Relaxed structures: Pbam Bi2Al4O9(010) on F-43m BP(110)

1 cell of Bi2Al4O9(010) on 3 of BP(110), with [001] along [1-1-2]; the film is strained by +1.9% and −2.3% in the plane and +0.0% along its normal. The learned potential PET-MAD placed the film on the substrate, for up to three pairs of terminations. DFT then relaxed up to 6 Å on each side of the interface, with the rest of the substrate held and the rest of the film rigid, and the same atoms of each slab alone.

The interface (20 Al, 42 B, 10 Bi, 45 O and 42 P atoms), relaxed in r2SCAN+rVV10:
159
Lattice="3.201 4.527 0 -6.4021 4.527 0 0 0 57.6" pbc="T T F"
P 0 1.087 6.924
P -3.201 5.614 6.924
P 0 5.614 6.924
B -1.599 2.029 7.395
B -4.801 6.556 7.395
B -1.599 6.556 7.395
B 0 0.004 8.643
B -3.201 4.531 8.643
B 0 4.531 8.643
P -4.801 3.427 8.666
P -1.6 3.427 8.666
P 1.601 3.427 8.666
P 0.001 1.128 10.263
B -1.599 2.262 10.276
P -3.2 5.655 10.263
P 0.001 5.655 10.263
B -4.801 6.789 10.276
B -1.6 6.789 10.276
B 0 0 11.87
P -4.802 3.395 11.87
P -1.601 3.395 11.87
P 1.601 3.395 11.87
B -3.201 4.527 11.87
B 0 4.527 11.87
P 0 1.132 13.47
B -1.6 2.264 13.47
B 1.6 2.263 13.47
P -3.201 5.659 13.47
P 0 5.659 13.47
B -1.601 6.79 13.47
B 0 0 15.071
P -4.802 3.395 15.071
P -1.601 3.395 15.071
P 1.601 3.395 15.071
B -3.201 4.527 15.071
B 0 4.527 15.071
P 0 1.132 16.671
B -1.6 2.264 16.671
B 1.6 2.263 16.671
P -3.201 5.659 16.671
P 0 5.659 16.671
B -1.601 6.79 16.671
B 0 0 18.272
P -4.802 3.395 18.272
P -1.601 3.395 18.272
P 1.601 3.395 18.272
B -3.201 4.527 18.272
B 0 4.527 18.272
P 0 1.132 19.872
B -1.6 2.264 19.872
B 1.6 2.263 19.872
P -3.201 5.659 19.872
P 0 5.659 19.872
B -1.601 6.79 19.872
B 0 0 21.473
P -4.802 3.395 21.473
P -1.601 3.395 21.473
P 1.601 3.395 21.473
B -3.201 4.527 21.473
B 0 4.527 21.473
P -0.002 1.138 23.07
B -1.602 2.268 23.091
B 1.6 2.266 23.069
P -3.204 5.657 23.066
P 0 5.654 23.091
B -1.604 6.786 23.065
P -1.609 3.4 24.708
P 1.599 3.398 24.673
B -3.207 4.518 24.652
B -0.004 4.529 24.711
B 3.198 4.523 24.659
P -1.604 7.91 24.666
B -1.602 6.759 26.248
P -0.019 1.209 26.259
B -1.632 2.289 26.34
P -3.205 5.62 26.252
P 0.008 5.637 26.35
B -4.782 6.785 26.255
B -3.222 8.858 27.49
P 1.629 3.349 27.928
B -3.186 4.509 27.866
P -1.624 7.929 27.86
P -1.598 3.386 27.982
B -0.048 4.564 28.101
O -1.517 2.573 29.324
O -0.146 5.241 29.294
Bi -3.055 6.282 29.461
Al 0.656 6.229 30.507
O -0.675 7.213 31.194
O -2.189 4.86 31.409
O 1.555 5.553 31.862
Al -3.801 4.284 32.112
Al -2.187 6.591 32.132
O -3.984 6.117 32.45
O -2.395 8.408 32.483
Al 2.616 4.842 33.072
Bi -0.886 3.941 33.189
O -3.028 3.75 33.669
O -1.423 6.021 33.67
O 0.081 1.522 34.23
O 1.715 3.81 34.238
Bi -4.23 6.28 34.59
Al -0.483 7.049 34.748
O 0.851 6.098 35.302
O -0.774 3.855 35.383
Al -0.711 2.049 35.967
Al 0.948 4.396 35.965
O -1.488 7.744 35.965
O 1.02 2.584 36.531
O 2.605 4.862 36.666
Bi -1.989 4.719 37.289
Al -2.447 8.427 37.255
O -1.497 2.663 37.636
O 0.101 4.927 37.641
O -4.698 4.925 38.345
O -3.102 7.189 38.343
Bi 1.208 2.451 38.694
Al 0.755 6.166 38.729
O -0.597 7.126 39.316
O -2.181 4.847 39.452
Al -3.911 4.313 40.016
O 1.722 5.486 40.015
Al -2.253 6.659 40.016
O -3.983 6.126 40.58
O -2.366 8.373 40.719
Bi -0.973 3.991 41.341
Al 2.683 4.805 41.306
O -3.065 3.782 41.692
O -1.466 6.047 41.685
O 0.135 1.521 42.391
O 1.733 3.783 42.397
Bi -4.174 6.254 42.743
Al -0.518 7.07 42.78
O 0.834 6.111 43.37
O -0.783 3.863 43.505
Al -0.711 2.049 44.069
Al 0.948 4.396 44.068
O -1.488 7.744 44.067
O 1.02 2.584 44.633
O 2.608 4.852 44.751
Bi -2.028 4.668 45.392
Al -2.433 8.459 45.361
O 0.071 4.916 45.687
O -1.467 2.619 45.779
O -4.649 4.929 46.455
O -3.058 7.198 46.461
Bi 1.149 2.628 46.817
Al 0.806 6.045 46.835
O -2.111 4.85 47.525
O -0.421 7.046 47.637
O 1.767 4.887 47.728
Al -3.833 4.349 47.989
Al -2.19 6.646 47.998
O -2.15 8.295 48.853
O -3.612 5.956 48.971
Al 2.763 4.753 49.163
O 0.07 1.86 49.506
O 1.989 3.972 50.507
Bi -4.706 6.528 50.723

The strained slab of Pbam Bi2Al4O9(010) alone (20 Al, 10 Bi and 45 O atoms), relaxed in r2SCAN+rVV10:
75
Lattice="3.201 4.527 0 -6.4021 4.527 0 0 0 34.56" pbc="T T F"
Bi -1.602 4.338 6.572
O 0.176 5.24 6.793
O -1.177 2.74 7.752
Al 0.653 6.249 8.123
O -2.469 5.15 8.35
O -0.774 7.326 8.434
Al -3.935 4.421 9.305
Al -2.316 6.738 9.296
O 1.115 5.366 9.565
O -2.53 8.537 9.656
O -4.044 6.215 9.76
Bi -0.828 4.027 10.471
Al 2.52 4.839 10.462
O -3.116 3.848 10.842
O -1.51 6.107 10.835
O 0.052 1.549 11.519
O 1.712 3.764 11.611
Bi -4.234 6.233 11.897
Al -0.527 7.113 11.938
O 0.798 6.137 12.547
O -0.802 3.894 12.631
Al -0.741 2.072 13.233
Al 0.918 4.419 13.231
O -1.518 7.767 13.231
O 0.99 2.607 13.797
O 2.575 4.886 13.932
Al -2.477 8.45 14.521
Bi -2.018 4.742 14.555
O -1.527 2.686 14.902
O 0.072 4.95 14.908
O -4.728 4.948 15.611
O -3.132 7.212 15.609
Bi 1.178 2.474 15.96
Al 0.726 6.189 15.995
O -0.627 7.149 16.582
O -2.21 4.87 16.718
Al -3.941 4.336 17.282
O 1.693 5.509 17.281
Al -2.283 6.682 17.282
O -4.013 6.149 17.846
O -2.395 8.396 17.985
Bi -1.003 4.014 18.607
Al 2.653 4.828 18.572
O -3.094 3.805 18.958
O -1.496 6.07 18.951
O 0.105 1.544 19.657
O 1.703 3.806 19.663
Bi -4.204 6.277 20.009
Al -0.548 7.093 20.046
O 0.804 6.134 20.636
O -0.812 3.886 20.771
Al -0.741 2.072 21.335
Al 0.918 4.419 21.334
O -1.518 7.767 21.333
O 0.99 2.607 21.899
O 2.578 4.875 22.017
Al -2.462 8.482 22.627
Bi -2.058 4.691 22.658
O -1.496 2.642 23.045
O 0.042 4.939 22.953
O -4.679 4.952 23.721
O -3.088 7.221 23.727
Bi 1.119 2.651 24.083
Al 0.776 6.068 24.102
O -2.141 4.873 24.791
O -0.451 7.069 24.903
O 1.737 4.91 24.994
Al -3.863 4.372 25.255
Al -2.22 6.67 25.264
O -2.18 8.319 26.119
O -3.642 5.979 26.237
Al 2.734 4.776 26.429
O 0.04 1.883 26.772
O 1.96 3.995 27.773
Bi -4.735 6.551 27.989
